Relaxed structures: RuSb on amorphous SiO2

The learned potential PET-MAD made the oxide and the electrode by melting and quenching. DFT then relaxed the atoms toward forces of 0.1 eV/Å.

A periodic stack of oxide and electrode (O68Ru29Sb28Si34), relaxed in r2SCAN:
159
Lattice="10.5 0 0 0 10.5 0 0 0 26.2516" pbc="T T T"
Si 5.286 2.015 0.038
Si 2.136 8.252 0.121
O 6.42 8.626 0.192
O 3.861 2.69 0.339
O 1.649 6.707 0.26
O 8.913 9.762 0.334
Si 4.951 9.37 0.35
O 8.178 4.138 0.574
Si 2.67 3.497 1.065
Si 7.806 8.847 1.051
O 6.356 2.315 1.204
O 1.731 9.226 1.359
O 8.592 7.506 1.588
Si 7.699 3.043 1.744
O 1.674 2.532 1.885
O 4.605 9.513 1.915
O 8.809 1.896 2.106
O 3.321 4.565 2.109
O 7.278 9.607 2.367
Si 1.471 9.801 2.877
O 10.394 10.303 2.88
Si 5.778 9.7 2.975
Si 8.895 7.126 3.13
O 7.303 3.709 3.185
Si 9.476 1.081 3.375
O 2.256 0.628 3.45
Si 1.634 2.155 3.461
O 10.085 6.042 3.586
O 5.744 0.647 3.666
Si 3.437 4.551 3.734
O 7.52 6.64 3.841
O 2.055 8.576 3.791
O 0.108 2.081 4.021
O 5.561 8.484 3.982
O 2.45 3.333 4.247
O 4.919 4.149 4.207
O 9.546 8.237 4.197
O 3.107 6.057 4.268
O 8.312 0.7 4.475
Si 6.434 3.736 4.572
Si 2.627 7.498 4.865
Si 6.736 0.801 4.951
Si 10.238 6.955 5.002
O 6.49 2.332 5.413
Si 7.501 6.355 5.458
O 7.011 4.831 5.618
Si 5.473 8.563 5.585
O 1.209 7.107 5.656
O 3.851 8.162 5.772
O 6.169 10.059 5.921
O 9.047 6.483 6.034
O 6.45 7.39 6.168
Sb 1.901 9.95 8.145
Sb 3.79 5.804 8.667
Sb 0.527 7.378 8.957
Sb 5.211 9.243 9.147
Sb 8.518 9.347 9.18
Sb 8.146 2.056 9.658
Sb 6.632 5.55 9.653
Ru 2.961 8.032 9.749
Sb 5.049 2.164 9.893
Sb 0.669 1.641 10.31
Ru 3.173 0.173 10.357
Ru 0.807 9.463 10.639
Ru 6.852 7.897 10.834
Sb 2.412 4.678 10.936
Ru 4.657 6.348 11.282
Sb 9.294 7.002 11.347
Ru 9.029 0.18 11.448
Ru 4.366 8.81 11.816
Ru 7.025 2.235 12.002
Ru 4.794 3.656 12.101
Ru 2.033 7.601 12.134
Ru 7.151 5.453 12.236
Ru 4.629 1.09 12.328
Ru 2.275 2.353 12.291
Sb 6.791 10.039 12.385
Ru 2.367 10.054 12.749
Ru 10.376 8.796 13.047
Sb 0.126 0.963 13.301
Ru 3.12 5.498 13.311
Ru 5.931 7.556 13.396
Sb 8.209 3.646 13.869
Sb 8.752 6.965 14.242
Ru 3.421 7.958 14.174
Sb 1.19 3.991 14.254
Sb 5.442 5.065 14.305
Ru 7.939 0.942 14.367
Ru 1.065 6.63 14.398
Ru 5.814 2.369 14.478
Ru 5.223 9.915 14.495
Sb 3.379 1.258 14.576
Ru 7.582 9.017 15.113
Sb 1.246 9.098 15.335
Ru 10.019 2.352 15.378
Ru 3.442 3.656 15.562
Ru 9.484 5.032 15.776
Ru 5.483 7.283 15.911
Sb 3.055 6.112 16.401
Ru 6.389 0.49 16.575
Ru 7.745 2.896 16.557
Sb 8.995 0.372 16.854
Sb 1.664 2.025 16.926
Sb 7.209 5.448 17
Sb 4.255 9.413 16.96
Sb 0.338 6.842 17.138
Sb 5.227 2.692 17.177
Sb 7.139 8.526 17.623
Sb 9.929 3.614 17.928
O 3.19 10.468 20.062
O 3.219 2.826 20.215
O 4.506 5.319 20.222
O 7.731 1.183 20.331
O 4.86 8.076 20.369
O 9.832 9.88 20.495
O 5.488 0.312 20.843
O 5.692 3.039 20.78
Si 4.388 9.601 20.792
Si 2.824 1.382 20.851
Si 4.283 3.853 20.93
O 1.217 1.34 21.004
Si 6.392 1.641 21.147
Si 8.487 0.032 21.193
Si 4.786 6.629 21.182
Si 0.258 0.201 21.603
O 7.422 9.483 21.848
O 6.096 6.176 22.11
O 3.512 6.693 22.201
O 9.421 0.821 22.322
O 3.594 1.376 22.314
O 3.846 9.323 22.299
O 3.745 4.153 22.452
O 6.946 1.879 22.666
O 1.063 9.785 22.653
Si 4.001 0.105 23.27
Si 3.455 5.516 23.327
Si 6.83 9.376 23.379
O 5.588 10.438 23.688
Si 6.171 6.38 23.771
O 6.166 7.989 23.793
O 2.035 5.574 24.103
Si 7.296 2.365 24.165
O 8.298 3.636 24.176
O 8.222 9.499 24.185
Si 1.319 10.032 24.235
O 4.755 5.755 24.312
O 2.826 0.16 24.402
O 7.409 5.888 24.735
O 0.062 0.366 24.843
O 5.872 2.643 24.906
O 1.332 8.643 25.023
O 8.082 1.33 25.133
Si 9.004 0.02 25.161
Si 8.506 4.778 25.319
O 10.049 5.37 25.308
Si 1.185 5.49 25.51
O 3.736 8.46 26.031
O 5.068 0.414 26.131
O 1.726 4.153 26.204

A periodic stack of oxide and electrode (O68Ru29Sb28Si34), relaxed in r2SCAN:
159
Lattice="10.5 0 0 0 10.5 0 0 0 27.3743" pbc="T T T"
O 1.548 6.628 0.022
O 3.713 0.714 0.184
O 2.761 4.306 0.7
O 5.367 9.274 0.951
O 10.132 8.265 1.141
Si 6.761 8.483 1.088
Si 0.624 6.998 1.314
O 7.918 9.557 1.407
Si 4.324 10.411 1.418
O 10.303 5.608 1.516
O 10.139 0.31 1.996
O 1.775 2.054 1.974
Si 2.517 3.517 2.118
Si 9.382 9.383 2.065
O 3.069 9.601 2.051
O 5.06 1.027 2.339
O 6.617 7.35 2.274
O 9.972 3.024 2.442
Si 0.329 1.631 2.639
O 1.534 7.461 2.591
Si 10.448 4.554 2.746
O 3.892 3.276 2.923
O 1.547 4.432 3.049
O 4.059 7.28 2.964
Si 2.816 8.333 3.022
Si 5.542 7.68 3.437
Si 4.649 1.993 3.562
O 9.136 8.837 3.58
O 5.649 9.323 3.726
O 9.687 5.338 3.902
O 0.582 1.167 4.189
O 5.904 2.607 4.4
O 2.712 9.006 4.496
O 3.73 1.109 4.56
O 8.641 2.653 4.667
O 7.336 4.899 5.015
O 5.805 7.372 5.035
Si 7.172 3.256 5.118
Si 8.91 8.723 5.187
Si 8.855 5.526 5.258
Si 5.917 9.016 5.329
Si 3.285 10.27 5.362
O 8.925 7.128 5.612
Si 0.461 0.558 5.692
O 7.46 9.331 5.715
O 10.062 9.693 5.814
O 4.669 9.72 6.122
O 1.977 0.229 6.231
Si 9.156 2.892 6.251
O 9.592 4.493 6.321
O 10.259 1.754 6.588
O 7.534 2.844 6.706
Sb 9.625 3.43 9.391
Sb 6.239 3.568 9.632
Sb 7.318 0.629 9.669
Sb 0.574 0.097 9.769
Sb 2.837 2.822 9.9
Sb 8.373 6.382 10.132
Sb 4.793 6.198 10.287
Ru 5.152 1.518 10.924
Ru 2.765 0.433 11.113
Sb 1.035 6.285 11.116
Ru 0.566 2.421 11.167
Ru 8.073 2.579 11.331
Sb 8.599 9.204 11.398
Sb 3.294 8.481 11.612
Ru 4.355 4.002 11.724
Ru 6.828 5.157 11.791
Ru 9.61 4.613 11.888
Ru 0.652 8.876 11.909
Ru 1.852 4.188 12.582
Ru 9.062 6.936 12.765
Sb 5.282 10.25 12.825
Ru 4.178 6.29 12.89
Ru 6.157 2.982 13.077
Sb 1.246 0.737 13.16
Ru 3.815 1.875 13.252
Sb 8.159 1.244 13.591
Ru 10.116 2.871 13.601
Ru 1.971 6.933 13.588
Sb 6.526 6.915 13.718
Ru 7.519 9.275 13.822
Ru 8.161 4.728 14.121
Ru 3.969 4.206 14.257
Ru 0.241 5.313 14.283
Sb 10.214 8.779 14.32
Ru 1.836 2.871 14.895
Ru 6.055 0.909 15.139
Sb 3.394 8.428 15.251
Sb 6.238 3.61 15.631
Ru 8.433 7.34 15.634
Ru 4.965 6.185 15.724
Ru 1.233 10.419 15.677
Sb 3.557 1.152 15.924
Ru 2.486 5.35 15.999
Ru 8.556 10.224 16.002
Ru 6.049 8.813 16.083
Ru 0.985 7.528 16.187
Sb 10.093 1.881 16.318
Sb 9.451 4.981 16.498
Sb 6.708 0.499 17.635
Sb 2.147 3.172 17.55
Ru 3.375 7.389 17.645
Sb 6.825 6.803 17.664
Sb 9.432 8.545 17.832
Sb 4.446 4.956 18.038
Sb 1.817 9.456 18.06
Sb 1.258 6.115 18.414
Sb 5.159 8.767 18.917
O 0.222 3.5 20.218
O 2.546 2.462 21.014
O 5.033 1.3 21.199
O 6.176 6.014 21.184
O 0.418 0.914 21.318
Si 0.952 2.446 21.278
O 8.643 4.603 21.412
O 0.162 8.633 21.433
Si 10.255 4.473 21.488
Si 3.988 2.488 21.716
O 4.647 3.943 21.707
O 0.329 5.969 21.832
Si 7.613 5.735 21.956
O 8.49 7.089 22.073
Si 0.315 10.071 22.225
Si 10.095 7.351 22.278
Si 5.359 5.213 22.395
O 0.477 3.417 22.535
Si 5 0.642 22.711
O 4.287 9.693 22.844
O 1.653 9.975 23.135
O 9.45 10.111 23.134
O 3.925 1.821 23.22
O 6.788 5.045 23.229
O 4.246 5.915 23.304
O 6.378 0.734 23.547
Si 3.006 9.462 23.848
O 10.254 7.78 23.866
O 2.909 7.906 24.268
Si 9.31 9.032 24.369
O 7.863 8.343 24.592
O 0.018 1.974 24.662
Si 3.955 6.733 24.675
O 5.357 7.423 25.122
Si 6.475 0.853 25.179
O 3.307 10.316 25.172
O 7.949 1.414 25.593
Si 6.605 8.316 25.616
O 9.724 9.978 25.642
Si 9.556 1.119 25.714
O 5.186 1.711 25.682
O 2.475 2.193 25.85
O 3.319 5.719 25.78
O 6.221 9.877 25.786
Si 0.923 2.637 25.899
Si 3.681 1.136 26.023
O 1.039 4.255 26.114
Si 2.168 5.218 26.837
O 10.392 1.836 26.967
O 7.059 7.742 27.059

A periodic stack of oxide and electrode (O68Ru29Sb28Si34), relaxed in r2SCAN:
159
Lattice="10.5 0 0 0 10.5 0 0 0 27.4845" pbc="T T T"
Si 3.067 5.433 0.048
O 0.707 2.076 0.531
O 1.487 5.536 0.457
Si 0.427 6.772 0.534
Si 1.671 9.56 0.507
O 1.248 8.087 0.972
O 6.467 8.623 1.029
O 3.903 4.616 1.196
Si 4.102 2.991 1.309
O 9.722 6.61 1.596
O 1.779 0.044 1.787
Si 1.395 1.621 1.944
O 2.778 2.448 2.076
O 5.39 2.423 2.106
O 7.238 0.43 2.361
Si 6.923 9.305 2.403
O 8.243 8.454 2.931
Si 9.34 7.227 3.042
Si 6.432 1.671 3.093
O 0.363 1.865 3.178
O 5.488 9.209 3.189
O 7.293 2.864 3.775
O 0.279 7.588 3.762
O 8.771 5.982 3.903
O 3.256 0.339 4.286
Si 4.756 10.136 4.295
O 5.714 0.943 4.37
Si 0.033 2.37 4.702
O 0.053 4.006 4.658
O 4.638 4.956 5.092
Si 9.512 5.19 5.114
O 2.277 6.011 5.129
Si 1.041 7.094 5.124
O 9.042 2.043 5.367
Si 7.678 3.046 5.357
O 4.585 9.051 5.482
O 1.235 1.67 5.58
Si 2.753 1.075 5.685
O 1.717 8.455 5.683
O 8.294 4.459 5.872
O 3.748 2.329 5.961
O 10.367 6.299 5.954
Si 4.701 3.64 6.129
Si 3.586 5.81 6.104
O 6.242 3.05 6.194
Si 3.197 8.785 6.291
Sb 7.987 9.266 6.495
O 2.893 10.351 6.813
O 3.632 7.282 6.887
O 3.846 4.599 7.234
Sb 6.737 7.209 7.92
Sb 10.199 10.251 7.915
Sb 8.077 1.355 8.937
Ru 7.941 9.226 9.192
Sb 8.449 6.35 9.992
Sb 1.098 3.581 10.487
Sb 10.036 8.812 10.672
Sb 6.148 9.962 10.792
Ru 8.466 0.569 11.442
Sb 5.137 3.507 11.413
Sb 0.639 0.975 11.556
Sb 1.104 6.229 11.754
Sb 8.752 3.304 11.864
Sb 5.177 7.104 11.91
Ru 7.812 8.209 12.03
Ru 7.254 5.415 12.128
Sb 3.497 0.161 12.292
Ru 2.771 4.03 12.486
Sb 6.774 1.019 13.423
Ru 0.369 4.122 13.481
Ru 9.438 6.303 13.556
Ru 4.443 2.192 13.667
Ru 4.931 5.046 13.664
Ru 1.755 1.84 13.812
Ru 9.529 1.778 13.851
Ru 2.493 6.181 13.909
Sb 9.167 9.442 13.864
Ru 7.039 3.599 14.107
Ru 7.042 6.743 14.213
Ru 4.558 7.511 14.506
Sb 1.999 8.58 14.505
Ru 6.611 9.203 14.598
Ru 4.099 10.175 14.784
Ru 2.653 3.984 15.027
Ru 0.6 0.048 15.27
Ru 8.412 5.081 15.604
Ru 0.525 5.593 15.629
Ru 0.421 2.793 15.81
Ru 9.22 7.661 15.772
Ru 5.822 1.025 16.114
Sb 5.075 3.5 16.062
Sb 8.285 2.319 16.177
Ru 5.685 6.004 16.176
Ru 2.859 1.606 16.265
Ru 3.093 6.577 16.547
Ru 5.079 8.661 16.717
Ru 2.558 9.395 16.921
Sb 7.563 9.625 17.038
Sb 0.656 7.617 17.572
Sb 2.328 3.972 17.733
Sb 7.639 6.685 17.72
Sb 0.835 0.764 17.751
Sb 9.934 4.526 17.821
Sb 4.364 0.511 18.228
Sb 4.747 5.35 18.599
Sb 3.746 8.053 18.93
O 8.121 1.388 20.14
O 10.452 2.504 20.766
O 0.08 10.323 20.782
Si 9.596 1.128 20.922
O 0.594 7.538 21.131
O 1.187 4.854 21.435
O 6.211 0.079 21.51
Si 7.308 1.282 21.593
Si 0.314 9.025 21.775
Si 0.421 3.493 21.95
Si 1.183 6.351 22.102
O 8.765 1.023 22.349
O 6.585 2.436 22.518
O 9.368 8.891 22.453
O 2.66 6.873 22.563
O 4.301 8.979 22.699
O 1.603 9.257 22.777
O 1.343 2.575 22.93
O 9.662 3.994 22.875
Si 5.588 9.93 22.886
Si 2.899 8.344 23.238
O 0.27 6.252 23.453
O 6.872 9.161 23.505
O 5.148 0.687 23.829
Si 8.475 9.063 23.763
Si 6.029 2.052 24.021
Si 10.099 4.934 24.14
Si 1.357 2.673 24.551
O 8.691 7.711 24.557
O 9.003 10.285 24.673
O 5.215 3.226 24.774
O 0.776 4.144 24.938
O 2.987 8.169 24.853
O 7.223 1.684 25.033
O 2.844 2.372 25.038
O 8.888 5.271 25.156
O 0.462 1.602 25.326
Si 8.089 0.553 25.759
Si 3.974 3.187 25.82
Si 8.803 6.763 25.814
O 3.38 4.653 26.142
O 5.275 8.416 26.099
Si 3.697 8.24 26.312
O 7.288 9.874 26.482
O 10.206 6.977 26.59
O 7.518 7.117 26.726
Si 0.061 1.185 26.824
O 8.96 1.294 26.894
Si 6.648 8.482 26.934
O 0.509 10.145 27.035
O 3.558 6.932 27.248
O 3.062 9.469 27.163
O 4.28 2.47 27.251

A periodic stack of oxide and electrode (O68Ru29Sb28Si34), relaxed in r2SCAN:
159
Lattice="10.5 0 0 0 10.5 0 0 0 26.4995" pbc="T T T"
Si 7.597 3.863 0.289
O 6.326 4.864 0.255
Si 4.786 5.279 0.558
O 0.373 2.67 0.71
O 8.973 4.593 0.73
O 2.935 1.919 0.794
O 8.936 9.411 1.128
O 0.976 5.185 1.309
O 7.38 2.66 1.36
Si 10.331 4.037 1.403
O 4.637 6.673 1.379
Si 3.628 7.937 1.393
O 4.171 4.14 1.517
O 2.181 7.474 1.949
Si 3.78 2.647 1.953
O 10.026 7.224 2.079
O 5.117 1.769 2.174
Si 0.959 6.488 2.283
O 4.235 9.105 2.325
Si 9.376 8.642 2.482
Si 6.602 2.164 2.694
O 10.049 3.817 2.992
O 2.813 2.771 3.24
O 8.009 8.564 3.342
O 0.015 9.339 3.397
O 7.447 0.99 3.475
O 6.384 3.33 3.818
O 0.973 5.909 3.809
O 7.244 6.044 3.756
O 0.691 1.236 3.924
Si 4.515 9.287 3.892
O 4.941 0.293 4.319
Si 0.123 4.607 4.3
Si 7.102 7.612 4.251
Si 1.828 2.288 4.414
O 5.613 8.197 4.362
Si 0.168 10.371 4.63
O 3.116 9.15 4.701
Si 7.874 0.826 5.066
O 1.108 3.582 5.079
O 9.37 5.054 5.221
Si 7.88 5.658 5.242
O 9.222 0.033 5.291
Si 6.604 3.194 5.428
O 2.697 1.429 5.462
O 7.977 2.343 5.638
O 7.774 7.229 5.726
Si 2.723 10.318 5.784
Si 5.25 0.689 5.889
O 1.132 9.969 5.897
O 6.759 0.086 6.013
O 6.863 4.664 6.037
O 5.382 2.312 6.064
O 4.08 10.421 6.748
Sb 0.38 6.435 8.29
Sb 6.562 7.747 8.754
Sb 2.904 4.359 8.88
Sb 2.994 8.414 9.197
Sb 9.742 9.04 9.33
Sb 8.883 4.569 9.588
Sb 5.72 4.09 9.737
Sb 5.32 0.395 9.915
Ru 4.475 6.388 9.931
Ru 1.84 6.187 10.496
Sb 1.279 0.843 10.614
Ru 7.212 6.235 10.776
Ru 9.756 6.766 10.824
Ru 5.442 8.527 10.997
Ru 1.231 8.593 11.147
Ru 7.925 8.752 11.222
Sb 7.882 2.076 11.641
Ru 3.626 4.491 11.564
Ru 3.394 10.085 11.636
Sb 0.993 4.108 11.895
Ru 3.466 7.334 12.24
Ru 8.954 4.61 12.308
Ru 6.085 0.342 12.45
Sb 3.994 2.058 12.476
Ru 10.327 1.949 12.643
Sb 5.698 5.571 12.673
Sb 9.827 9.881 12.673
Ru 0.68 6.753 12.882
Ru 8.571 7.045 13.095
Ru 6.173 3.034 13.568
Sb 6.386 8.542 13.62
Ru 1.825 8.895 13.581
Ru 1.962 0.945 13.684
Sb 2.813 5.428 14.085
Ru 4.053 9.677 14.184
Sb 8.7 2.982 14.57
Ru 0.838 3.728 14.609
Ru 7.404 5.231 14.626
Ru 10.159 8.462 14.906
Ru 9.822 5.929 15.023
Ru 4.936 6.79 14.993
Sb 5.662 1.037 15.094
Ru 10.327 1.086 15.291
Ru 1.802 7.303 15.712
Ru 7.747 7.549 15.829
Ru 1.81 9.94 15.815
Sb 5.241 4.267 15.888
Sb 8.178 10.215 15.857
Sb 2.338 2.076 16.007
Sb 4.065 8.818 16.65
Sb 1.179 5.084 17.053
Sb 8.405 5.187 17.202
Ru 10.046 7.267 17.194
Sb 5.809 6.742 17.56
Sb 0.083 0.391 17.814
Sb 1.639 8.353 18.283
Sb 8.277 8.781 18.37
O 4.982 3.842 19.562
O 2.65 2.124 20.481
O 7.522 3.075 20.55
O 10.356 3.109 20.602
Si 3.754 3.383 20.599
Si 6.102 3.869 20.815
O 2.455 4.42 20.782
O 9.046 0.904 21.094
Si 1.437 3.127 21.079
O 10.468 8.998 21.148
Si 8.923 2.526 21.226
O 6.478 5.369 21.335
O 8.659 6.836 21.447
O 4.916 3.225 21.8
Si 9.785 10.278 21.976
Si 9.642 7.93 22.11
Si 7.425 6.222 22.335
O 1.321 2.889 22.676
O 8.747 2.839 22.798
O 8.819 9.217 22.796
O 0.293 0.469 23.036
O 6.781 7.509 23.076
O 0.016 7.143 23.219
O 2.281 5.097 23.51
O 7.972 5.253 23.501
Si 1.3 3.887 23.93
Si 8.721 3.916 24.002
O 3.409 7.363 24.036
O 5.131 9.362 24.185
O 10.269 4.268 24.317
Si 6.455 8.373 24.406
Si 0.558 0.002 24.572
O 1.206 9.029 24.552
Si 2.799 6.029 24.708
Si 0.462 7.599 24.721
Si 4.271 8.27 25.05
O 7.913 3.327 25.275
O 1.996 3.377 25.283
O 7.498 9.166 25.312
O 1.528 0.931 25.413
O 1.428 6.536 25.44
O 5.628 7.391 25.427
O 9.664 10.492 25.379
O 3.852 5.364 25.727
O 9.671 7.824 25.656
Si 8.924 9.218 26.028
Si 1.682 2.221 26.35
O 3.475 8.598 26.412

A periodic stack of oxide and electrode (O68Ru29Sb28Si34), relaxed in r2SCAN:
159
Lattice="10.5 0 0 0 10.5 0 0 0 27.149" pbc="T T T"
O 6.04 4.213 0.057
Si 1.061 5.881 0.264
O 1.708 1.6 0.487
Si 0.767 2.941 0.654
O 4.976 7.82 0.703
O 7.697 9.409 0.744
O 1.289 4.431 0.969
O 1.208 9.533 0.983
O 0.579 6.973 1.369
Si 5.934 4.899 1.501
O 4.44 5.499 1.702
O 7.184 6 1.674
O 10.185 2.671 1.845
Si 4.272 7.111 1.962
Si 1.305 8.28 2.012
O 2.824 7.764 2.245
O 6.658 0.594 2.278
Si 7.79 9.881 2.257
O 9.282 10.435 2.585
O 6.497 4.069 2.831
Si 7.644 5.262 3.086
O 9.164 4.742 3.16
Si 9.96 3.341 3.306
O 5.133 7.36 3.275
O 7.496 8.666 3.314
O 0.62 8.801 3.406
Si 5.829 0.843 3.621
Si 10.376 10.212 3.777
O 1.065 0.843 3.964
O 4.466 1.66 3.975
O 0.908 3.46 4.066
Si 6.469 7.647 4.1
O 5.408 9.856 4.111
O 9.082 2.39 4.272
O 7.331 6.271 4.308
O 6.892 1.375 4.707
Si 1.254 2.144 4.972
O 9.489 10.411 5.156
Si 4.033 1.46 5.571
Si 9.272 1.48 5.624
O 5.841 7.991 5.604
O 2.672 2.26 5.708
Si 5.301 9.513 5.704
O 3.909 10.355 6.011
O 0.198 1.987 6.2
Si 6.66 1.298 6.311
O 5.233 2.063 6.533
O 6.398 10.24 6.674
O 8.142 1.725 6.784
Sb 5.859 4.907 7.933
Sb 6.343 7.447 8.747
Sb 9.054 3.05 9.566
Sb 0.554 10.09 9.733
Sb 1.977 5.01 10.023
Ru 4.41 5.982 10.122
Ru 7.352 5.258 10.209
Sb 2.434 2.025 10.298
Sb 9.461 6.865 10.396
Sb 5.202 3.558 10.463
Sb 5.762 0.032 10.751
Sb 2.621 7.984 11.093
Ru 10.34 1.524 11.419
Ru 7.304 2.317 11.449
Sb 6.029 7.087 11.649
Ru 9.437 4.315 11.775
Ru 2.07 10.494 11.938
Ru 10.44 8.865 12.035
Ru 0.836 6.214 12.118
Sb 8.383 10.438 12.13
Ru 4.456 1.782 12.238
Ru 3.167 4.217 12.283
Ru 8.375 6.704 12.875
Sb 0.908 3.348 13.092
Sb 7.265 4.378 13.093
Ru 6.476 9.045 13.102
Sb 4.173 10.074 13.647
Ru 8.931 2.174 13.692
Ru 2.056 8.465 13.716
Ru 0.337 0.284 13.838
Sb 3.297 6.199 13.799
Ru 6.583 1.131 13.88
Ru 2.527 1.619 14.255
Sb 4.745 3.306 14.479
Sb 10.428 7.055 14.532
Ru 8.893 9.068 14.471
Ru 9.537 4.54 14.79
Sb 6.818 7.125 15.035
Ru 2.412 4.205 15.306
Ru 4.378 7.912 15.328
Ru 7.208 3.101 15.417
Ru 0.282 2.306 15.654
Ru 6.531 9.674 15.664
Ru 8.557 0.846 15.798
Ru 4.864 1.102 15.915
Ru 2.693 9.935 15.947
Ru 1.841 7.295 16.206
Ru 0.229 9.876 16.282
Sb 7.889 5.161 16.866
Sb 2.635 2.026 16.996
Sb 0.522 4.964 17.005
Sb 3.841 5.844 16.991
Sb 8.511 8.77 17.16
Sb 6.793 1.721 17.621
Sb 4.757 9.422 17.607
Sb 10.054 1.28 17.927
Sb 1.678 8.809 18.22
O 9.192 4.095 20.005
O 1.166 2.737 20.431
O 1.082 5.459 20.373
Si 0.24 4.066 20.632
O 2.318 0.284 21.359
O 2.358 7.9 21.438
Si 8.594 4.432 21.533
Si 1.415 1.648 21.641
Si 1.768 6.345 21.6
O 8.482 6.047 21.671
O 9.453 8.483 21.679
O 10.421 0.914 21.802
O 7.256 3.711 22.08
O 2.902 5.282 22.108
O 10.066 3.998 22.174
Si 2.217 9.366 22.215
Si 9.907 9.932 22.345
Si 9.486 7.04 22.478
O 0.524 6.548 22.596
O 2.186 2.657 22.754
O 4.697 3.457 22.942
O 0.793 9.426 23.04
Si 3.148 3.983 23.082
O 8.505 10.246 23.063
Si 6.267 3.176 23.28
O 3.268 9.548 23.43
O 6.609 1.589 23.522
O 9.015 6.929 24.021
Si 7.891 0.786 24.111
O 9.099 1.827 24.461
O 2.892 4.723 24.544
O 6.613 3.928 24.655
O 2.358 7.513 24.695
Si 2.818 9.085 24.923
Si 3.075 6.161 25.302
O 4.651 6.52 25.472
O 7.618 10.443 25.469
Si 9.18 6.614 25.597
O 1.774 10.102 25.67
O 6.609 8.13 25.831
O 4.153 9.11 25.82
Si 9.417 2.047 26.027
Si 7.246 4.119 26.122
O 8.087 5.5 26.058
O 0.074 5.978 26.134
O 9.105 8.124 26.213
O 0.098 3.099 26.325
Si 5.1 7.877 26.253
Si 7.804 9.079 26.342
O 8.078 2.79 26.596
O 10.011 0.637 26.67
O 2.538 6.158 26.83
Si 1.072 0.198 27.021

A periodic stack of oxide and electrode (O68Ru29Sb28Si34), relaxed in r2SCAN:
159
Lattice="10.5 0 0 0 10.5 0 0 0 24.9742" pbc="T T T"
Si 6.38 4.774 0.263
O 8.775 2.548 0.44
Si 3.637 5.904 0.413
O 2.773 4.57 0.791
O 5.148 5.597 0.848
O 5.171 9.773 0.849
Si 3.822 0.211 0.879
Si 0.139 7.07 0.908
O 7.761 9.931 0.92
O 0.416 5.478 1.006
O 9.021 7.242 0.96
O 0.715 2.8 1.248
O 3.197 7.219 1.214
O 2.548 9.788 1.227
O 7.574 4.94 1.353
Si 1.36 4.284 1.529
Si 9.723 2.299 1.729
O 3.92 1.376 2.019
Si 8.188 6.293 1.977
Si 2.462 8.392 2.025
O 0.9 7.921 2.081
O 9.582 0.736 2.252
Si 8.086 0.038 2.381
O 7.14 1.321 2.622
O 6.984 7.128 2.653
O 9.246 3.281 2.921
O 1.471 4.326 3.145
O 9.322 6.006 3.086
O 5.441 3.174 3.38
O 3.235 8.717 3.434
Si 4.245 2.004 3.494
O 7.733 9.457 3.566
Si 6.547 2.06 3.932
O 3.222 6.22 3.878
Si 7.087 8.002 4.01
O 2.882 2.42 4.265
O 5.284 1.076 4.42
Si 3.913 7.63 4.448
Si 9.234 3.29 4.542
Si 1.671 3.476 4.513
O 5.527 7.934 4.591
Si 9.445 6.244 4.671
O 7.823 2.48 4.877
O 0.253 2.742 4.916
O 0.502 6.657 5.003
O 8.23 7.318 4.999
Si 2.091 6.197 5.128
O 9.108 4.753 5.248
O 2.042 4.633 5.616
O 2.989 7.43 5.843
Sb 5.728 2.302 7.743
Sb 6.365 9.266 8.143
Sb 9.404 2.777 8.278
Sb 4.984 5.401 8.342
Sb 8.309 6.174 8.525
Sb 2.01 10.38 8.579
Sb 1.333 6.701 9.088
Ru 7.613 1.052 9.222
Sb 9.235 9.504 9.259
Ru 4.76 0.43 9.412
Ru 7.031 3.963 9.607
Sb 1.538 3.551 9.715
Ru 4.223 3.23 9.769
Ru 9.853 4.902 10.207
Sb 4.209 8.481 10.246
Ru 0.217 1.133 10.276
Ru 6.332 6.625 10.264
Ru 3.603 5.982 10.592
Ru 0.931 8.924 10.67
Ru 9.138 7.437 10.93
Ru 6.815 9.44 10.875
Sb 2.911 1.296 11.045
Ru 6.101 1.909 10.996
Sb 8.707 2.698 11.399
Ru 5.451 4.479 11.535
Ru 1.192 6.413 11.686
Ru 7.765 5.306 11.932
Ru 9.397 10.026 11.979
Ru 0.643 3.228 12.468
Ru 2.826 8.383 12.532
Ru 1.369 0.128 12.715
Sb 3.022 4.414 12.709
Ru 5.106 6.883 12.721
Sb 5.067 10.08 12.778
Sb 7.546 7.849 12.908
Ru 7.337 1.028 13.123
Ru 4.393 2.108 13.078
Ru 0.286 8.292 13.098
Sb 9.937 5.421 13.285
Sb 6.545 3.485 13.811
Sb 9.855 1.304 14.05
Ru 2.702 6.485 14.268
Ru 8.773 9.383 14.582
Ru 7.659 5.7 14.709
Ru 4.355 8.658 14.793
Sb 2.964 0.924 14.978
Ru 1.816 9.025 14.971
Sb 1.288 4.201 15.24
Sb 5.119 6.175 15.292
Ru 10.266 7.018 15.406
Sb 6.539 0.001 15.482
Sb 7.703 7.732 16.387
Sb 9.14 4.71 16.616
Sb 10.347 9.686 16.643
Sb 2.113 7.006 16.788
Sb 3.607 9.58 17.136
Sb 9.873 7.122 18.194
O 7.271 9.827 19.151
O 9.172 1.202 19.428
O 1.556 1.49 19.591
O 6.408 6.972 19.614
O 4.171 2.226 19.848
O 6.729 1.994 19.875
Si 7.71 0.709 19.993
Si 6.824 8.492 20.036
Si 0.037 1.549 20.233
O 1.202 5.324 20.163
O 5.612 4.441 20.299
Si 2.83 1.765 20.615
Si 5.51 2.828 20.556
Si 6.257 5.84 20.84
O 10.371 3.064 20.861
O 5.786 9.192 21.13
Si 1.106 4.054 21.247
O 7.989 8.309 21.208
O 0.123 0.38 21.325
Si 1.431 6.375 21.432
O 2.922 6.952 21.369
O 2.368 3.073 21.472
O 7.706 5.399 21.455
O 7.727 0.33 21.605
O 3.181 0.54 21.622
O 0.472 7.628 21.768
O 5.374 6.622 21.967
Si 7.126 9.387 22.119
O 5.361 2.559 22.171
O 1.155 5.13 22.495
Si 3.982 7.226 22.561
Si 0.076 0.189 22.907
O 7.741 2.586 22.99
Si 8.276 5.465 22.982
O 3.801 8.8 23.016
Si 3.072 10.268 23.049
O 8.952 6.878 23.23
Si 10.161 7.898 23.155
O 9.592 9.433 23.235
O 1.501 10.139 23.393
O 10.197 1.64 23.514
Si 6.242 2.35 23.514
O 9.366 4.33 23.46
O 6.801 9.014 23.65
Si 9.086 2.775 23.842
O 3.601 6.273 23.815
O 6.953 5.432 23.89
O 6.256 0.885 24.137
O 3.623 0.68 24.298
O 0.623 7.625 24.438
O 5.876 3.305 24.778
Si 6.493 10.005 24.909
